Relaxed surfaces of B6N6Sb2PbTe (P3)

Miller indices refer to the conventional cell with roughly a = 4.3 Å, c = 16.1 Å. A slab's termination, or an adsorbate's site, needn't be the most stable one. Unless it was free, the lattice is the bulk crystal's, which may come from another functional.

A (0001) slab (6 B, 6 N, 1 Pb, 2 Sb and 1 Te atoms), relaxed in r2SCAN+rVV10 with the first 8 atoms held:
16
Lattice="4.3251 0 0 -2.1626 3.7457 0 0 0 26.9042" pbc="T T F"
Pb 2.163 1.249 11.215
Te 0 0 12.856
B 1.442 0 16.411
N 2.883 0 16.417
B -0.721 1.249 16.411
N 0.721 1.249 16.417
N -1.441 2.497 16.417
B 1.442 2.497 16.411
Sb 0 0 7.232
Sb 0 2.497 8.746
N 1.442 0 19.704
B 2.883 0 19.702
N -0.721 1.249 19.704
B 0.721 1.249 19.702
B -1.442 2.497 19.702
N 1.442 2.497 19.704

A (0001) slab (6 B, 6 N, 1 Pb, 2 Sb and 1 Te atoms), relaxed in r2SCAN+rVV10 with the first 4 atoms held:
16
Lattice="4.3251 0 0 -2.1626 3.7457 0 0 0 27.1697" pbc="T T F"
Sb 0 0 10.753
Sb 0 2.497 12.274
Pb 2.163 1.249 14.757
Te 0 0 16.399
N 1.442 0 7.15
B 2.884 0 7.153
N -0.721 1.249 7.15
B 0.721 1.248 7.153
B -1.442 2.497 7.153
N 1.442 2.497 7.15
B 1.442 0 19.959
N 2.883 0 19.961
B -0.721 1.248 19.959
N 0.721 1.249 19.961
N -1.441 2.497 19.961
B 1.442 2.497 19.959
